Relaxed structures from a DFT study of InMe3 adsorbed on TiN(111), with a full layer of O in the places of the next N

They can include metastable forms and reference structures, such as a clean host or a free molecule. Learned potentials proposed many of the starting structures, and made any amorphous part.

A slab (C3H9InN36O24Ti48), relaxed in r2SCAN+rVV10 with the first 48 atoms held:
121
Lattice="10.3475 0 0 -5.1737 8.9612 0 0 0 30" pbc="T T F"
O 1.725 0 5
O 6.898 0 5
O -0.862 1.494 5
O 4.311 1.494 5
O 1.725 2.987 5
O 6.898 2.987 5
O -0.862 4.481 5
O 4.311 4.481 5
O -3.449 5.974 5
O 1.725 5.974 5
O -0.862 7.468 5
O 4.311 7.468 5
Ti 3.449 0 5.95
Ti 8.623 0 5.95
Ti 0.862 1.494 5.95
Ti 6.036 1.494 5.95
Ti -1.725 2.987 5.95
Ti 3.449 2.987 5.95
Ti 0.862 4.481 5.95
Ti 6.036 4.481 5.95
Ti -1.725 5.974 5.95
Ti 3.449 5.974 5.95
Ti -4.311 7.468 5.95
Ti 0.862 7.468 5.95
N 0 0 7.17
N 5.174 0 7.17
N 2.587 1.494 7.17
N 7.761 1.494 7.17
N 0 2.987 7.17
N 5.174 2.987 7.17
N -2.587 4.481 7.17
N 2.587 4.481 7.17
N 0 5.974 7.17
N 5.174 5.974 7.17
N -2.587 7.468 7.17
N 2.587 7.468 7.17
Ti 1.725 0 8.389
Ti 6.898 0 8.389
Ti -0.862 1.494 8.389
Ti 4.311 1.494 8.389
Ti 1.725 2.987 8.389
Ti 6.898 2.987 8.389
Ti -0.862 4.481 8.389
Ti 4.311 4.481 8.389
Ti -3.449 5.974 8.389
Ti 1.725 5.974 8.389
Ti -0.862 7.468 8.389
Ti 4.311 7.468 8.389
N 3.452 0.002 9.609
N 8.623 0.002 9.609
N 0.865 1.495 9.609
N 6.038 1.495 9.609
N -1.724 2.987 9.609
N 3.452 2.989 9.609
N 0.863 4.48 9.61
N 6.036 4.484 9.609
N -1.724 5.974 9.61
N 3.449 5.977 9.609
N -4.312 7.47 9.609
N 0.862 7.468 9.609
Ti -0.001 0.004 10.821
Ti 5.179 0.003 10.822
Ti 2.593 1.497 10.818
Ti 7.763 1.496 10.825
Ti -0.001 2.988 10.822
Ti 5.178 2.989 10.822
Ti -2.586 4.479 10.82
Ti 2.588 4.483 10.815
Ti 0.001 5.974 10.818
Ti 5.173 5.98 10.818
Ti -2.586 7.471 10.811
Ti 2.586 7.473 10.823
N 1.728 0.001 12.056
N 6.9 0.003 12.061
N -0.861 1.497 12.061
N 4.31 1.496 12.059
N 1.727 2.99 12.057
N 6.9 2.989 12.061
N -0.86 4.485 12.058
N 4.312 4.483 12.058
N -3.448 5.978 12.056
N 1.725 5.976 12.058
N -0.863 7.469 12.056
N 4.315 7.468 12.059
Ti 3.456 0.015 13.308
Ti 8.63 0.009 13.286
Ti 0.863 1.508 13.304
Ti 6.04 1.502 13.285
Ti -1.718 3 13.291
Ti 3.457 2.998 13.306
Ti 0.869 4.493 13.303
Ti 6.043 4.486 13.305
Ti -1.716 5.985 13.306
Ti 3.456 5.986 13.302
Ti -4.309 7.479 13.31
Ti 0.874 7.482 13.306
O 0.011 0.003 14.217
O 2.587 1.494 14.226
O 0.007 2.986 14.227
O 5.174 2.996 14.227
O -2.592 4.49 14.217
O 2.588 4.481 14.226
O 0 5.976 14.226
O 5.176 5.976 14.226
O -2.587 7.469 14.224
O 2.582 7.463 14.228
O -0.004 8.952 14.218
O 7.762 1.496 14.28
H 5.015 1.723 16.534
H -1.009 3.751 16.536
H 3.757 7.953 16.532
H 5.407 0.022 16.88
H 10.209 0.18 16.882
In 7.762 1.489 16.871
H 7.669 4.262 16.88
C 5.64 1.056 17.127
C -1.9 3.542 17.128
C 4.022 8.827 17.126
H 5.41 1.225 18.182
H -1.641 3.657 18.183
H 3.988 8.542 18.181

A slab (C3H9InN36O24Ti48), relaxed in r2SCAN+rVV10 with the first 48 atoms held:
121
Lattice="10.3475 0 0 -5.1737 8.9612 0 0 0 30" pbc="T T F"
O 1.725 0 5
O 6.898 0 5
O -0.862 1.494 5
O 4.311 1.494 5
O 1.725 2.987 5
O 6.898 2.987 5
O -0.862 4.481 5
O 4.311 4.481 5
O -3.449 5.974 5
O 1.725 5.974 5
O -0.862 7.468 5
O 4.311 7.468 5
Ti 3.449 0 5.95
Ti 8.623 0 5.95
Ti 0.862 1.494 5.95
Ti 6.036 1.494 5.95
Ti -1.725 2.987 5.95
Ti 3.449 2.987 5.95
Ti 0.862 4.481 5.95
Ti 6.036 4.481 5.95
Ti -1.725 5.974 5.95
Ti 3.449 5.974 5.95
Ti -4.311 7.468 5.95
Ti 0.862 7.468 5.95
N 0 0 7.17
N 5.174 0 7.17
N 2.587 1.494 7.17
N 7.761 1.494 7.17
N 0 2.987 7.17
N 5.174 2.987 7.17
N -2.587 4.481 7.17
N 2.587 4.481 7.17
N 0 5.974 7.17
N 5.174 5.974 7.17
N -2.587 7.468 7.17
N 2.587 7.468 7.17
Ti 1.725 0 8.389
Ti 6.898 0 8.389
Ti -0.862 1.494 8.389
Ti 4.311 1.494 8.389
Ti 1.725 2.987 8.389
Ti 6.898 2.987 8.389
Ti -0.862 4.481 8.389
Ti 4.311 4.481 8.389
Ti -3.449 5.974 8.389
Ti 1.725 5.974 8.389
Ti -0.862 7.468 8.389
Ti 4.311 7.468 8.389
N 3.449 0.001 9.609
N 8.625 0.001 9.61
N 0.862 1.496 9.609
N 6.036 1.494 9.61
N -1.724 2.99 9.609
N 3.449 2.987 9.61
N 0.862 4.483 9.61
N 6.036 4.481 9.609
N -1.724 5.976 9.609
N 3.452 5.976 9.61
N -4.31 7.469 9.609
N 0.864 7.469 9.609
Ti 0.005 0.002 10.821
Ti 5.173 0 10.82
Ti 2.587 1.494 10.821
Ti 7.762 1.496 10.812
Ti 0.001 2.992 10.819
Ti 5.173 2.988 10.818
Ti -2.586 4.487 10.822
Ti 2.588 4.483 10.814
Ti -0.001 5.979 10.822
Ti 5.178 5.977 10.823
Ti -2.586 7.47 10.825
Ti 2.59 7.469 10.818
N 1.726 0.004 12.06
N 6.899 0.003 12.057
N -0.862 1.496 12.057
N 4.314 1.499 12.056
N 1.726 2.989 12.059
N 6.899 2.988 12.057
N -0.859 4.479 12.057
N 4.312 4.483 12.059
N -3.448 5.976 12.061
N 1.726 5.976 12.059
N -0.86 7.47 12.06
N 4.308 7.47 12.057
Ti 3.456 0.012 13.285
Ti 8.63 0.009 13.305
Ti 0.873 1.498 13.311
Ti 6.042 1.508 13.306
Ti -1.715 2.999 13.305
Ti 3.456 2.999 13.305
Ti 0.866 4.493 13.304
Ti 6.046 4.499 13.308
Ti -1.719 5.983 13.284
Ti 3.456 5.987 13.305
Ti -4.307 7.477 13.284
Ti 0.861 7.479 13.311
O 5.179 0.006 14.218
O 10.343 0.004 14.218
O 2.589 1.499 14.227
O 7.761 1.494 14.224
O 0.002 2.986 14.227
O 5.175 2.988 14.227
O 2.587 4.481 14.226
O 7.762 4.474 14.219
O 0.004 5.974 14.228
O 5.17 5.973 14.228
O 2.585 7.47 14.227
O -2.586 7.47 14.277
H 1.496 1.04 16.582
H 6.134 5.262 16.584
H 0.153 7.171 16.577
H -2.547 4.7 16.863
In -2.582 7.477 16.899
H -5 8.841 16.859
H -0.195 8.894 16.863
C 1.186 0.162 17.147
C 7.05 5.435 17.149
C -0.454 7.875 17.147
H 1.186 0.423 18.208
H 6.823 5.306 18.211
H -0.227 7.739 18.207

A slab (C3H9InN36O24Ti48), relaxed in r2SCAN+rVV10 with the first 48 atoms held:
121
Lattice="10.3475 0 0 -5.1737 8.9612 0 0 0 30" pbc="T T F"
O 1.725 0 5
O 6.898 0 5
O -0.862 1.494 5
O 4.311 1.494 5
O 1.725 2.987 5
O 6.898 2.987 5
O -0.862 4.481 5
O 4.311 4.481 5
O -3.449 5.974 5
O 1.725 5.974 5
O -0.862 7.468 5
O 4.311 7.468 5
Ti 3.449 0 5.95
Ti 8.623 0 5.95
Ti 0.862 1.494 5.95
Ti 6.036 1.494 5.95
Ti -1.725 2.987 5.95
Ti 3.449 2.987 5.95
Ti 0.862 4.481 5.95
Ti 6.036 4.481 5.95
Ti -1.725 5.974 5.95
Ti 3.449 5.974 5.95
Ti -4.311 7.468 5.95
Ti 0.862 7.468 5.95
N 0 0 7.17
N 5.174 0 7.17
N 2.587 1.494 7.17
N 7.761 1.494 7.17
N 0 2.987 7.17
N 5.174 2.987 7.17
N -2.587 4.481 7.17
N 2.587 4.481 7.17
N 0 5.974 7.17
N 5.174 5.974 7.17
N -2.587 7.468 7.17
N 2.587 7.468 7.17
Ti 1.725 0 8.389
Ti 6.898 0 8.389
Ti -0.862 1.494 8.389
Ti 4.311 1.494 8.389
Ti 1.725 2.987 8.389
Ti 6.898 2.987 8.389
Ti -0.862 4.481 8.389
Ti 4.311 4.481 8.389
Ti -3.449 5.974 8.389
Ti 1.725 5.974 8.389
Ti -0.862 7.468 8.389
Ti 4.311 7.468 8.389
N 3.449 0 9.61
N 8.623 0.003 9.61
N 0.862 1.496 9.61
N 6.036 1.494 9.609
N -1.724 2.989 9.609
N 3.452 2.989 9.61
N 0.864 4.482 9.609
N 6.038 4.482 9.609
N -1.724 5.975 9.609
N 3.451 5.976 9.61
N -4.311 7.47 9.609
N 0.862 7.468 9.61
Ti 0.001 0.005 10.819
Ti 5.175 0.002 10.818
Ti 2.588 1.496 10.813
Ti 7.761 1.499 10.823
Ti 0 2.992 10.822
Ti 5.179 2.99 10.823
Ti -2.585 4.483 10.824
Ti 2.591 4.483 10.818
Ti -0.001 5.974 10.821
Ti 5.178 5.976 10.822
Ti -2.587 7.467 10.821
Ti 2.588 7.47 10.813
N 1.726 0.002 12.058
N 6.899 0.002 12.058
N -0.859 1.493 12.057
N 4.313 1.496 12.058
N 1.726 2.989 12.058
N 6.899 2.989 12.062
N -0.86 4.483 12.061
N 4.309 4.483 12.057
N -3.448 5.978 12.061
N 1.726 5.976 12.058
N -0.859 7.473 12.056
N 4.312 7.47 12.058
Ti 3.458 0.013 13.303
Ti 8.633 0.012 13.304
Ti 0.867 1.505 13.304
Ti 6.047 1.512 13.312
Ti -1.719 2.997 13.284
Ti 3.454 3.001 13.303
Ti 0.861 4.494 13.312
Ti 6.041 4.49 13.284
Ti -1.718 5.986 13.285
Ti 3.456 5.983 13.305
Ti -4.301 7.473 13.312
Ti 0.869 7.482 13.304
O 5.175 0.002 14.226
O 2.587 1.494 14.225
O 7.762 1.488 14.223
O 0.005 2.985 14.224
O 5.168 2.987 14.225
O 2.585 4.482 14.227
O 0.005 5.981 14.221
O 5.17 5.978 14.222
O -2.584 7.475 14.223
O 2.588 7.468 14.225
O -5.171 8.96 14.227
O -2.586 4.484 14.277
H 0.09 3.866 16.605
H -3.338 7.157 16.645
H 5.8 2.566 16.678
H 7.385 1.757 16.782
H -0.057 5.627 16.833
H 5.539 6.162 16.805
In -2.586 4.504 16.916
C 6.776 2.576 17.162
C -0.427 4.654 17.153
C 6.559 6.307 17.157
H 6.627 2.428 18.235
H -0.209 4.531 18.216
H 6.53 6.528 18.228

A slab (C3H9InN36O24Ti48), relaxed in r2SCAN+rVV10 with the first 48 atoms held:
121
Lattice="10.3475 0 0 -5.1737 8.9612 0 0 0 30" pbc="T T F"
O 1.725 0 5
O 6.898 0 5
O -0.862 1.494 5
O 4.311 1.494 5
O 1.725 2.987 5
O 6.898 2.987 5
O -0.862 4.481 5
O 4.311 4.481 5
O -3.449 5.974 5
O 1.725 5.974 5
O -0.862 7.468 5
O 4.311 7.468 5
Ti 3.449 0 5.95
Ti 8.623 0 5.95
Ti 0.862 1.494 5.95
Ti 6.036 1.494 5.95
Ti -1.725 2.987 5.95
Ti 3.449 2.987 5.95
Ti 0.862 4.481 5.95
Ti 6.036 4.481 5.95
Ti -1.725 5.974 5.95
Ti 3.449 5.974 5.95
Ti -4.311 7.468 5.95
Ti 0.862 7.468 5.95
N 0 0 7.17
N 5.174 0 7.17
N 2.587 1.494 7.17
N 7.761 1.494 7.17
N 0 2.987 7.17
N 5.174 2.987 7.17
N -2.587 4.481 7.17
N 2.587 4.481 7.17
N 0 5.974 7.17
N 5.174 5.974 7.17
N -2.587 7.468 7.17
N 2.587 7.468 7.17
Ti 1.725 0 8.389
Ti 6.898 0 8.389
Ti -0.862 1.494 8.389
Ti 4.311 1.494 8.389
Ti 1.725 2.987 8.389
Ti 6.898 2.987 8.389
Ti -0.862 4.481 8.389
Ti 4.311 4.481 8.389
Ti -3.449 5.974 8.389
Ti 1.725 5.974 8.389
Ti -0.862 7.468 8.389
Ti 4.311 7.468 8.389
N 3.436 0.001 9.592
N 8.627 0 9.612
N 0.857 1.49 9.614
N 6.049 1.494 9.612
N 3.447 2.993 9.615
N 8.626 2.978 9.62
N 0.867 4.498 9.6
N 6.043 4.468 9.6
N -1.723 5.973 9.614
N 3.443 5.983 9.617
N 0.869 7.471 9.615
N 6.029 7.471 9.613
Ti 5.134 0.007 10.778
Ti 2.574 1.48 10.821
Ti 0.035 3.019 10.791
Ti 5.194 2.978 10.829
Ti 2.578 4.5 10.833
Ti 7.759 4.459 10.817
Ti 5.186 5.938 10.779
Ti 0.019 5.991 10.843
Ti -2.599 7.483 10.822
Ti 10.308 0.005 10.889
Ti 7.787 1.448 10.885
Ti 2.603 7.517 10.889
N 1.712 0.006 12.047
N 6.841 0.002 12.029
N -0.832 1.54 12.032
N 4.312 1.5 12.036
N 4.338 7.421 12.021
N -0.862 7.459 12.047
N 1.721 2.996 12.066
N 6.902 2.993 12.057
N -0.852 4.481 12.06
N 4.325 4.489 12.054
N 1.722 5.979 12.072
N 6.898 5.965 12.054
Ti 0.837 1.497 13.239
Ti 6.071 1.471 13.213
Ti -1.698 2.948 13.227
Ti 3.461 6.029 13.232
Ti 0.886 7.516 13.238
Ti 5.999 7.487 13.228
Ti -1.729 8.955 13.192
Ti 3.455 3.009 13.276
Ti 0.868 4.488 13.377
Ti 6.029 4.497 13.359
Ti -1.731 5.991 13.352
O 5.168 2.991 14.203
O -2.592 4.493 14.219
O 2.585 4.468 14.227
O -0.021 5.966 14.237
O 5.173 5.975 14.24
O -2.583 7.458 14.194
O 5.124 0.04 14.337
O 2.676 1.482 14.323
O 0.006 2.991 14.25
O 0.053 0.002 14.384
O 7.739 1.532 14.372
O 2.569 7.447 14.376
Ti 8.632 0.011 14.888
In 3.936 0.822 16.196
H 6.174 2.309 16.559
H -3.486 8.335 16.553
H 4.752 3.326 16.828
H -2.09 7.276 16.8
C 8.622 0.022 16.946
C 5.19 2.348 17.023
C -2.502 8.26 17.013
H 7.592 0.005 17.316
H 9.12 0.929 17.302
H 3.981 8.102 17.313
H 5.274 2.187 18.099
H -2.578 8.407 18.09

A slab (C3H9InN36O24Ti48), relaxed in r2SCAN+rVV10 with the first 48 atoms held:
121
Lattice="10.3475 0 0 -5.1737 8.9612 0 0 0 30" pbc="T T F"
O 1.725 0 5
O 6.898 0 5
O -0.862 1.494 5
O 4.311 1.494 5
O 1.725 2.987 5
O 6.898 2.987 5
O -0.862 4.481 5
O 4.311 4.481 5
O -3.449 5.974 5
O 1.725 5.974 5
O -0.862 7.468 5
O 4.311 7.468 5
Ti 3.449 0 5.95
Ti 8.623 0 5.95
Ti 0.862 1.494 5.95
Ti 6.036 1.494 5.95
Ti -1.725 2.987 5.95
Ti 3.449 2.987 5.95
Ti 0.862 4.481 5.95
Ti 6.036 4.481 5.95
Ti -1.725 5.974 5.95
Ti 3.449 5.974 5.95
Ti -4.311 7.468 5.95
Ti 0.862 7.468 5.95
N 0 0 7.17
N 5.174 0 7.17
N 2.587 1.494 7.17
N 7.761 1.494 7.17
N 0 2.987 7.17
N 5.174 2.987 7.17
N -2.587 4.481 7.17
N 2.587 4.481 7.17
N 0 5.974 7.17
N 5.174 5.974 7.17
N -2.587 7.468 7.17
N 2.587 7.468 7.17
Ti 1.725 0 8.389
Ti 6.898 0 8.389
Ti -0.862 1.494 8.389
Ti 4.311 1.494 8.389
Ti 1.725 2.987 8.389
Ti 6.898 2.987 8.389
Ti -0.862 4.481 8.389
Ti 4.311 4.481 8.389
Ti -3.449 5.974 8.389
Ti 1.725 5.974 8.389
Ti -0.862 7.468 8.389
Ti 4.311 7.468 8.389
N 3.455 0.012 9.593
N 0.863 1.496 9.617
N 6.034 1.502 9.611
N -1.726 2.993 9.615
N 3.452 2.997 9.616
N 0.849 4.485 9.6
N 6.036 4.483 9.607
N -1.73 5.967 9.613
N 3.454 5.977 9.616
N 0.863 7.469 9.617
N 6.037 7.46 9.616
N 3.461 8.948 9.597
Ti 5.164 0.027 10.82
Ti 2.614 1.502 10.82
Ti 7.777 1.456 10.778
Ti -0.009 3.007 10.827
Ti 2.545 4.493 10.794
Ti -0.017 5.97 10.843
Ti -2.556 7.502 10.786
Ti 2.602 7.472 10.844
Ti 5.175 8.942 10.829
Ti 5.198 3.037 10.88
Ti 7.71 4.481 10.876
Ti 5.195 5.933 10.876
N 1.723 0.004 12.05
N 4.31 1.495 12.044
N 6.926 2.957 12.016
N 4.268 4.479 12.035
N -3.421 6.021 12.02
N 9.484 1.487 12.056
N 1.719 2.991 12.061
N -0.858 4.481 12.062
N 1.718 5.963 12.071
N -0.861 7.478 12.059
N 4.309 7.468 12.064
N 1.734 8.957 12.051
Ti 6.074 1.52 13.152
Ti 3.464 3.014 13.209
Ti 8.584 2.998 13.218
Ti 3.475 5.946 13.233
Ti -1.768 5.97 13.232
Ti 6.053 7.419 13.223
Ti 0.869 7.457 13.298
Ti -1.751 8.928 13.28
Ti 8.63 0.007 13.365
Ti 0.874 1.504 13.351
Ti 0.878 4.504 13.374
O 0 0.014 14.225
O 2.584 1.484 14.204
O 7.757 1.49 14.221
O 0.008 2.979 14.223
O -0.002 5.977 14.236
O -2.591 7.467 14.245
O 2.58 7.49 14.234
O 5.149 0.038 14.319
O 2.588 4.467 14.253
O -2.566 4.473 14.373
O 5.159 5.99 14.372
O 5.155 2.854 14.486
Ti 6.027 4.462 14.877
In 5.11 1.14 16.281
H 2.272 8.809 16.58
H 2.492 0.619 16.719
H 2.745 2.37 16.692
H 7.755 1.578 16.778
C 6.013 4.507 16.944
C 7.077 0.767 17.035
C 3.141 1.425 17.059
H 6.427 5.479 17.233
H 4.983 4.442 17.309
H 6.625 3.72 17.393
H 7.027 0.651 18.118
H 3.189 1.434 18.148

A slab (C3H9InN36O24Ti48), relaxed in rev-vdW-DF2 with the first 48 atoms held:
121
Lattice="10.362 0 0 -5.181 8.9737 0 0 0 30.042" pbc="T T F"
O 1.727 0 5.007
O 6.908 0 5.007
O -0.863 1.496 5.007
O 4.317 1.496 5.007
O 1.727 2.991 5.007
O 6.908 2.991 5.007
O -0.863 4.487 5.007
O 4.317 4.487 5.007
O -3.454 5.982 5.007
O 1.727 5.982 5.007
O -0.863 7.479 5.007
O 4.317 7.479 5.007
Ti 3.454 0 5.958
Ti 8.635 0 5.958
Ti 0.863 1.496 5.958
Ti 6.045 1.496 5.958
Ti -1.727 2.991 5.958
Ti 3.454 2.991 5.958
Ti 0.863 4.487 5.958
Ti 6.045 4.487 5.958
Ti -1.727 5.982 5.958
Ti 3.454 5.982 5.958
Ti -4.317 7.479 5.958
Ti 0.863 7.479 5.958
N 0 0 7.18
N 5.181 0 7.18
N 2.591 1.496 7.18
N 7.772 1.496 7.18
N 0 2.991 7.18
N 5.181 2.991 7.18
N -2.591 4.487 7.18
N 2.591 4.487 7.18
N 0 5.982 7.18
N 5.181 5.982 7.18
N -2.591 7.479 7.18
N 2.591 7.479 7.18
Ti 1.727 0 8.401
Ti 6.908 0 8.401
Ti -0.863 1.496 8.401
Ti 4.317 1.496 8.401
Ti 1.727 2.991 8.401
Ti 6.908 2.991 8.401
Ti -0.863 4.487 8.401
Ti 4.317 4.487 8.401
Ti -3.454 5.982 8.401
Ti 1.727 5.982 8.401
Ti -0.863 7.479 8.401
Ti 4.317 7.479 8.401
N 3.456 0.002 9.622
N 8.635 0.002 9.622
N 0.866 1.497 9.622
N 6.046 1.497 9.622
N -1.727 2.992 9.622
N 3.456 2.993 9.623
N 0.864 4.487 9.623
N 6.044 4.49 9.622
N -1.727 5.983 9.623
N 3.454 5.986 9.623
N -4.317 7.481 9.622
N 0.864 7.479 9.622
Ti -0.001 0.004 10.837
Ti 5.185 0.004 10.838
Ti 2.595 1.498 10.835
Ti 7.773 1.498 10.839
Ti -0.001 2.992 10.836
Ti 5.185 2.993 10.836
Ti -2.589 4.487 10.837
Ti 2.592 4.49 10.829
Ti 0 5.984 10.834
Ti 5.181 5.988 10.835
Ti -2.589 7.481 10.831
Ti 2.591 7.484 10.837
N 1.729 0.001 12.073
N 6.909 0.002 12.074
N -0.862 1.498 12.074
N 4.316 1.498 12.073
N 1.729 2.994 12.072
N 6.91 2.994 12.074
N -0.861 4.491 12.072
N 4.317 4.489 12.072
N -3.453 5.986 12.072
N 1.728 5.983 12.072
N -0.863 7.48 12.072
N 4.32 7.478 12.073
Ti 3.461 0.011 13.321
Ti 8.639 0.009 13.301
Ti 0.865 1.504 13.32
Ti 6.05 1.505 13.301
Ti -1.721 3 13.303
Ti 3.463 2.999 13.324
Ti 0.867 4.497 13.323
Ti 6.054 4.494 13.32
Ti -1.721 5.992 13.32
Ti 3.461 5.996 13.324
Ti -4.314 7.49 13.321
Ti 0.87 7.493 13.319
O 0.007 2.991 14.249
O 5.181 3 14.249
O 2.586 7.474 14.25
O 0.005 0.004 14.255
O 2.591 1.498 14.255
O 7.772 1.498 14.307
O -2.594 4.491 14.255
O 2.591 4.487 14.253
O 0.001 5.983 14.255
O 5.182 5.983 14.255
O -2.59 7.479 14.255
O -0.001 8.969 14.256
H 5.053 1.019 16.67
H -1.656 4.096 16.673
H 4.363 8.355 16.672
H 5.308 2.787 16.89
H -0.248 2.996 16.889
H 2.705 7.694 16.889
In 7.772 1.498 16.995
C 5.606 1.786 17.226
C -1.264 3.233 17.227
C 3.422 8.453 17.227
H 5.384 1.681 18.298
H -1.244 3.477 18.299
H 3.623 8.312 18.298

A slab (C3H9InN36O24Ti48), relaxed in vdW-DF2 with the first 48 atoms held:
121
Lattice="10.6041 0 0 -5.3021 9.1834 0 0 0 30.744" pbc="T T F"
O 1.768 0 5.124
O 7.069 0 5.124
O -0.883 1.531 5.124
O 4.418 1.531 5.124
O 1.768 3.061 5.124
O 7.069 3.061 5.124
O -0.883 4.592 5.124
O 4.418 4.592 5.124
O -3.535 6.122 5.124
O 1.768 6.122 5.124
O -0.883 7.653 5.124
O 4.418 7.653 5.124
Ti 3.534 0 6.098
Ti 8.837 0 6.098
Ti 0.883 1.531 6.098
Ti 6.186 1.531 6.098
Ti -1.768 3.061 6.098
Ti 3.534 3.061 6.098
Ti 0.883 4.592 6.098
Ti 6.186 4.592 6.098
Ti -1.768 6.122 6.098
Ti 3.534 6.122 6.098
Ti -4.418 7.653 6.098
Ti 0.883 7.653 6.098
N 0 0 7.348
N 5.302 0 7.348
N 2.651 1.531 7.348
N 7.953 1.531 7.348
N 0 3.061 7.348
N 5.302 3.061 7.348
N -2.651 4.592 7.348
N 2.651 4.592 7.348
N 0 6.122 7.348
N 5.302 6.122 7.348
N -2.651 7.653 7.348
N 2.651 7.653 7.348
Ti 1.768 0 8.597
Ti 7.069 0 8.597
Ti -0.883 1.531 8.597
Ti 4.418 1.531 8.597
Ti 1.768 3.061 8.597
Ti 7.069 3.061 8.597
Ti -0.883 4.592 8.597
Ti 4.418 4.592 8.597
Ti -3.535 6.122 8.597
Ti 1.768 6.122 8.597
Ti -0.883 7.653 8.597
Ti 4.418 7.653 8.597
N 3.537 0.001 9.847
N 8.837 0.002 9.846
N 0.886 1.531 9.847
N 6.187 1.532 9.846
N -1.767 3.061 9.846
N 3.537 3.062 9.847
N 0.884 4.591 9.847
N 6.185 4.594 9.847
N -1.768 6.122 9.847
N 3.534 6.125 9.847
N -4.419 7.655 9.847
N 0.883 7.652 9.846
Ti -0.001 0.003 11.089
Ti 5.306 0.001 11.09
Ti 2.656 1.531 11.085
Ti 7.954 1.532 11.09
Ti -0.001 3.06 11.087
Ti 5.305 3.062 11.089
Ti 2.651 4.592 11.079
Ti 7.953 4.59 11.087
Ti -0.001 6.12 11.085
Ti 5.301 6.127 11.085
Ti -2.651 7.654 11.078
Ti 2.65 7.657 11.09
N 1.77 0.001 12.349
N 1.769 3.064 12.349
N -0.881 4.597 12.349
N 4.418 4.594 12.349
N -3.533 6.125 12.349
N 1.768 6.123 12.349
N -0.884 7.654 12.349
N 7.071 0.002 12.353
N -0.881 1.534 12.352
N 4.416 1.533 12.351
N 7.071 3.065 12.352
N 4.422 7.652 12.351
Ti 3.544 0.019 13.643
Ti 8.841 0.016 13.611
Ti 0.883 1.548 13.643
Ti 6.198 1.542 13.61
Ti -1.762 3.071 13.613
Ti 3.548 3.074 13.643
Ti 0.892 4.608 13.643
Ti 6.2 4.599 13.645
Ti -1.758 6.137 13.642
Ti 3.546 6.14 13.641
Ti -4.414 7.671 13.644
Ti 0.897 7.675 13.643
O 0.011 0.005 14.559
O 2.65 1.533 14.561
O 7.956 1.535 14.611
O 0.009 3.063 14.559
O 5.301 3.073 14.56
O -2.654 4.601 14.559
O 2.652 4.593 14.56
O 0.001 6.124 14.561
O 5.305 6.123 14.561
O 2.646 7.647 14.561
O -2.651 7.654 14.56
O -0.003 9.176 14.56
H 5.29 2.377 17.132
H -0.581 3.421 17.132
H 3.262 7.987 17.129
H 5.322 0.589 17.155
H -2.145 4.29 17.156
H 4.794 8.909 17.159
In 7.957 1.534 17.422
C 5.717 1.496 17.61
C -1.557 3.493 17.61
C 3.809 8.796 17.61
H 5.48 1.506 18.675
H -1.43 3.692 18.675
H 3.915 8.585 18.675

A slab (C3H9InN36O24Ti48), relaxed in rev-vdW-DF2 with the first 48 atoms held:
121
Lattice="10.362 0 0 -5.181 8.9737 0 0 0 30.042" pbc="T T F"
O 1.727 0 5.007
O 6.908 0 5.007
O -0.863 1.496 5.007
O 4.317 1.496 5.007
O 1.727 2.991 5.007
O 6.908 2.991 5.007
O -0.863 4.487 5.007
O 4.317 4.487 5.007
O -3.454 5.982 5.007
O 1.727 5.982 5.007
O -0.863 7.479 5.007
O 4.317 7.479 5.007
Ti 3.454 0 5.958
Ti 8.635 0 5.958
Ti 0.863 1.496 5.958
Ti 6.045 1.496 5.958
Ti -1.727 2.991 5.958
Ti 3.454 2.991 5.958
Ti 0.863 4.487 5.958
Ti 6.045 4.487 5.958
Ti -1.727 5.982 5.958
Ti 3.454 5.982 5.958
Ti -4.317 7.479 5.958
Ti 0.863 7.479 5.958
N 0 0 7.18
N 5.181 0 7.18
N 2.591 1.496 7.18
N 7.772 1.496 7.18
N 0 2.991 7.18
N 5.181 2.991 7.18
N -2.591 4.487 7.18
N 2.591 4.487 7.18
N 0 5.982 7.18
N 5.181 5.982 7.18
N -2.591 7.479 7.18
N 2.591 7.479 7.18
Ti 1.727 0 8.401
Ti 6.908 0 8.401
Ti -0.863 1.496 8.401
Ti 4.317 1.496 8.401
Ti 1.727 2.991 8.401
Ti 6.908 2.991 8.401
Ti -0.863 4.487 8.401
Ti 4.317 4.487 8.401
Ti -3.454 5.982 8.401
Ti 1.727 5.982 8.401
Ti -0.863 7.479 8.401
Ti 4.317 7.479 8.401
N 3.441 0.002 9.605
N 8.639 0.001 9.625
N 0.858 1.492 9.627
N 6.057 1.496 9.625
N 3.452 2.997 9.628
N 8.638 2.982 9.633
N 0.868 4.504 9.613
N 6.052 4.475 9.612
N -1.725 5.982 9.627
N 3.448 5.992 9.63
N 0.87 7.482 9.628
N 6.038 7.482 9.625
Ti 5.142 0.006 10.797
Ti 2.578 1.484 10.837
Ti 0.032 3.023 10.808
Ti 5.199 2.984 10.844
Ti 2.583 4.505 10.848
Ti 7.77 4.468 10.832
Ti 5.194 5.949 10.796
Ti -2.601 7.492 10.836
Ti 10.324 0.005 10.899
Ti 7.797 1.454 10.896
Ti 0.018 5.997 10.856
Ti 2.606 7.525 10.9
N 6.857 0.001 12.046
N -0.835 1.538 12.05
N 4.342 7.436 12.038
N 1.715 0.005 12.061
N 4.319 1.502 12.051
N 1.723 3.001 12.08
N 6.912 2.997 12.071
N -0.854 4.487 12.075
N 4.33 4.496 12.068
N 1.724 5.987 12.086
N 6.908 5.975 12.068
N -0.862 7.469 12.062
Ti 6.075 1.472 13.231
Ti -1.7 2.954 13.246
Ti 3.468 6.034 13.249
Ti 6.009 7.494 13.243
Ti -1.73 8.969 13.215
Ti 0.839 1.5 13.255
Ti 3.46 3.009 13.291
Ti 0.884 7.527 13.256
Ti 0.871 4.495 13.393
Ti 6.04 4.5 13.372
Ti -1.732 5.999 13.362
O 5.176 2.995 14.229
O -2.595 4.498 14.246
O -2.587 7.471 14.22
O 2.671 1.482 14.347
O 0.005 2.993 14.276
O 2.59 4.475 14.255
O -0.019 5.975 14.265
O 5.181 5.984 14.265
O 0.055 0.001 14.41
O 5.135 0.038 14.359
O 7.747 1.535 14.4
O 2.571 7.456 14.403
Ti 8.644 0.01 14.917
In 3.911 0.818 16.272
H 6.117 2.378 16.617
H -3.484 8.264 16.61
H 4.649 3.376 16.822
H -2.038 7.233 16.816
C 8.647 0.024 16.989
C 5.118 2.416 17.066
C -2.488 8.201 17.062
H 9.146 0.942 17.34
H 7.615 -0.001 17.375
H 4.014 8.115 17.358
H 5.179 2.287 18.155
H -2.551 8.327 18.151
